Relaxed surfaces of Mg2GeO4 (Fd-3m)

Miller indices refer to the conventional cell with roughly a = 8.2 Å. A slab's termination, or an adsorbate's site, needn't be the most stable one. Unless it was free, the lattice is the bulk crystal's, which may come from another functional.

A (100) slab (6 Ge, 12 Mg and 24 O atoms), relaxed in r2SCAN:
42
Lattice="5.8319 0 0 0 5.8319 0 0 0 26.6952" pbc="T T F"
O 1.685 1.265 7.023
O 0.818 4.564 7.023
Mg 1.254 2.915 7.597
Ge 1.251 5.831 8.066
O 5.576 0.071 9.17
Mg 4.108 1.484 9.203
O 2.643 2.94 9.193
O 5.692 2.889 9.193
Mg 4.227 4.344 9.203
O 2.757 5.758 9.17
Ge 1.251 2.914 10.328
Mg 5.616 0.02 11.242
Mg 2.718 5.808 11.242
O 1.263 1.444 11.305
O 4.154 1.479 11.271
O 4.18 4.35 11.271
O 1.239 4.385 11.305
Ge 4.167 2.914 12.327
Mg 1.251 1.456 13.348
Mg 1.251 4.372 13.348
O 2.715 5.831 13.339
O 5.618 5.83 13.339
O 2.715 2.915 13.356
O 5.618 2.914 13.356
Ge 4.167 5.83 14.368
O 4.18 1.434 15.424
O 1.239 1.469 15.39
O 1.263 4.36 15.39
O 4.154 4.395 15.424
Mg 2.718 2.892 15.453
Mg 5.616 2.936 15.453
Ge 1.251 5.83 16.368
O 2.643 0.024 17.502
Mg 4.227 1.428 17.493
O 2.757 2.842 17.525
O 5.576 2.987 17.525
Mg 4.108 4.4 17.492
O 5.692 5.804 17.503
Ge 1.251 2.915 18.629
Mg 1.254 5.831 19.099
O 0.818 1.648 19.672
O 1.685 4.181 19.672

A (100) slab (6 Ge, 12 Mg and 24 O atoms), relaxed in r2SCAN with the first 14 atoms held:
42
Lattice="5.8319 0 0 0 5.8319 0 0 0 25.6623" pbc="T T F"
Ge 1.458 2.916 11.284
Mg 0 0 12.315
Mg 2.916 0 12.315
O 1.458 1.461 12.313
O 4.374 1.461 12.317
O 1.458 4.371 12.313
O 4.374 4.371 12.317
Ge 4.374 2.916 13.346
O 2.919 0 14.379
O 5.829 0 14.379
Mg 1.458 1.458 14.377
O 2.919 2.916 14.375
O 5.829 2.916 14.375
Mg 1.458 4.374 14.377
Ge 4.374 0 7.107
O 4.374 1.513 8.145
O 4.374 4.319 8.145
O 1.458 1.449 8.155
Mg 0.07 2.916 8.25
Mg 2.846 2.916 8.25
O 1.458 4.383 8.155
Ge 1.458 0 9.177
O 2.918 0 10.226
O 5.83 0 10.226
Mg 4.374 1.456 10.244
Mg 4.374 4.376 10.244
O 0.003 2.916 10.265
O 2.913 2.916 10.265
Ge 4.374 0 15.365
O 4.374 1.427 16.388
O 4.374 4.405 16.388
O 1.458 1.493 16.527
Mg 2.957 2.916 16.471
Mg 5.791 2.916 16.471
O 1.458 4.338 16.527
Ge 1.458 0 17.542
Mg 4.374 1.215 18.404
Mg 4.374 4.617 18.404
O 0.028 0 18.542
O 2.888 0 18.542
O 3.58 2.916 18.535
O 5.168 2.916 18.535

A (310) slab (16 Ge, 32 Mg and 64 O atoms), relaxed in r2SCAN:
112
Lattice="8.2475 0 0 0 13.0405 0 0 0 26.0515" pbc="T T F"
O 3.995 11.707 7.01
O 0.23 3.976 7.292
Mg 3.398 10.02 7.434
O 1.818 6.444 7.623
O 2.369 0.872 7.858
Mg 1.071 2.28 7.927
Ge 0.98 5.099 8.311
O 4.382 8.644 8.289
Ge 3.117 12.46 8.29
O 7.642 1.594 8.56
Mg 3.143 7.233 8.632
O 2.064 10.756 8.72
O 6.413 10.514 9.02
O 2.145 3.863 9.091
O 5.945 3.903 9.184
Mg 0.122 10.778 9.173
Mg 4.042 4.07 9.336
Ge 5.385 9.243 9.644
Mg 6.182 5.78 9.747
O 8.197 5.862 9.662
O 4.216 12.625 9.713
Mg 6.304 12.61 9.677
Ge 7.001 2.602 9.77
O 4.102 5.983 9.813
O 0.003 12.456 9.986
O 6.312 7.808 10.209
O 2.165 7.764 10.334
Mg 0.125 7.748 10.421
O 2.075 1.318 10.65
O 5.99 1.378 10.6
Mg 4.015 1.328 10.707
O 0.085 9.727 10.914
Mg 2.169 9.805 10.852
O 4.213 9.783 10.894
Mg 1.96 3.219 11.019
O 8.162 3.252 11.04
Ge 1.054 0.036 11.199
O 4.06 3.304 11.184
Ge 3.092 6.501 11.215
Mg 4.18 11.743 11.619
O 6.163 5.225 11.739
Mg 8.229 5.17 11.651
O 2.137 11.706 11.656
O 6.201 11.747 11.661
O 2.05 5.194 11.75
Ge 7.248 10.433 12.22
O 0.03 7.129 12.322
Mg 6.218 7.196 12.32
Ge 5.173 3.905 12.439
O 4.162 7.182 12.418
Mg 6.216 0.647 12.463
O 0.014 0.678 12.507
O 4.158 0.643 12.562
O 2.081 9.077 12.889
O 6.221 9.119 12.872
Mg 4.147 9.15 12.973
Mg 0.023 2.586 13.079
O 2.097 2.617 13.179
O 6.204 2.659 13.163
O 0.034 11.093 13.49
O 4.138 11.059 13.544
O 0.038 4.554 13.633
Ge 1.049 7.831 13.613
Mg 2.093 11.089 13.588
Mg 2.094 4.541 13.731
O 4.153 4.607 13.729
Ge 3.124 1.304 13.832
O 2.039 6.512 14.312
O 6.173 6.543 14.301
O 6.26 0.03 14.396
Mg 4.105 6.567 14.401
Mg 0.056 13.034 14.432
O 2.077 13.03 14.39
Ge 7.215 5.235 14.837
O 8.184 8.432 14.867
Ge 5.178 11.7 14.853
O 4.039 8.484 15.011
Mg 6.084 8.518 15.032
O 4.208 2.01 15.137
Mg 6.293 1.932 15.199
O 0.09 1.954 15.158
Mg 8.139 10.409 15.345
O 6.199 10.418 15.402
O 1.866 10.358 15.452
Mg 4.249 3.989 15.631
O 6.289 3.973 15.717
O 2.188 3.928 15.843
O 4.127 12.321 16.066
O 8.226 5.754 16.239
Mg 2.059 5.957 16.304
Ge 2.877 9.134 16.282
O 0.092 12.152 16.338
Ge 1.261 2.494 16.407
O 4.073 5.874 16.39
Mg 2.181 12.167 16.374
Mg 8.166 7.666 16.716
Mg 4.246 0.958 16.878
O 1.822 7.833 16.868
O 2.29 1.223 17.031
O 6.268 7.873 16.96
O 6.188 0.981 17.332
Mg 7.266 4.503 17.42
O 3.518 10.142 17.492
Ge 5.103 6.637 17.74
O 0.258 3.093 17.763
Ge 7.241 12.317 17.762
Mg 5.195 9.457 18.124
O 6.493 10.865 18.193
O 5.942 5.292 18.429
Mg 7.521 1.716 18.618
O 4.354 7.76 18.759
O 8.118 0.029 19.041

A (211) slab (14 Ge, 28 Mg and 56 O atoms), relaxed in r2SCAN:
98
Lattice="5.8319 0 0 0 14.2851 0 0 0 26.1046" pbc="T T F"
Mg 5.439 1.966 6.778
O 5.477 3.887 6.953
O 2.137 5.129 7.088
O 1.464 2.074 7.3
Ge 1.202 3.776 7.817
Mg 4.243 5.026 7.936
O 4.176 1.483 8.016
O 1.535 8.31 7.986
Ge 1.632 6.61 8.218
O 4.427 8.468 8.279
Mg 2.416 0.776 8.439
O 5.614 13.077 8.482
O 2.906 13.175 8.626
O 0.073 5.985 8.804
Mg 0.062 9.439 8.899
Mg 2.951 9.43 8.933
O 3.064 6.125 9.115
Mg 1.321 12.496 9.294
Ge 4.319 12.555 9.497
O 1.468 3.774 9.574
O 4.396 3.769 9.625
Ge 4.466 1.996 9.683
O 4.346 10.786 9.67
Mg 4.486 7.28 9.788
O 1.469 10.633 9.803
O 0.075 1.292 10.337
O 2.948 1.31 10.328
Mg 0.023 4.88 10.556
Mg 2.985 4.876 10.625
O 0.092 8.365 10.711
O 2.933 8.378 10.734
Mg 1.49 2.412 11.198
O 4.371 13.109 11.218
O 1.456 12.905 11.255
O 1.487 5.996 11.459
O 4.446 6.016 11.477
Mg 4.409 9.519 11.482
Ge 1.482 11.141 11.546
Ge 1.513 7.774 11.579
Mg 0.022 0.004 11.941
Mg 2.924 0.003 11.96
O 0.039 3.585 12.124
O 2.946 3.578 12.154
O 0.009 10.654 12.371
O 2.948 10.657 12.374
O 1.486 1.175 12.839
O 4.403 1.186 12.864
Ge 4.421 2.953 12.95
Mg 1.472 4.762 13.052
Mg 4.395 11.904 13.052
Ge 4.421 6.571 13.154
O 4.403 8.337 13.241
O 1.486 8.349 13.266
O 0.009 13.155 13.734
O 2.948 13.151 13.731
O 0.039 5.939 13.981
O 2.946 5.946 13.951
Mg 2.924 9.521 14.145
Mg 0.022 9.519 14.164
Ge 1.513 1.749 14.526
Mg 4.409 0.004 14.622
O 1.487 3.527 14.645
O 4.446 3.507 14.628
Ge 1.482 12.668 14.559
O 1.456 10.903 14.849
Mg 1.49 7.111 14.906
O 4.371 10.7 14.886
O 2.933 1.146 15.37
O 0.092 1.158 15.393
Mg 0.023 4.644 15.548
Mg 2.985 4.648 15.48
O 0.075 8.231 15.767
O 2.948 8.214 15.777
Mg 4.486 2.244 16.317
O 1.469 13.175 16.302
Ge 4.466 7.527 16.422
O 4.346 13.023 16.435
O 1.468 5.749 16.53
O 4.396 5.755 16.479
Ge 4.319 11.254 16.607
Mg 1.321 11.313 16.81
O 3.064 3.399 16.989
Mg 0.062 0.085 17.206
Mg 2.951 0.093 17.171
O 0.073 3.539 17.3
O 2.906 10.633 17.479
O 5.614 10.732 17.622
Mg 2.416 8.748 17.665
O 4.427 1.056 17.826
Ge 1.632 2.913 17.887
O 1.535 1.214 18.119
O 4.176 8.041 18.088
Mg 4.243 4.497 18.169
Ge 1.202 5.747 18.287
O 1.464 7.449 18.804
O 2.137 4.394 19.016
O 5.477 5.637 19.152
Mg 5.439 7.557 19.327
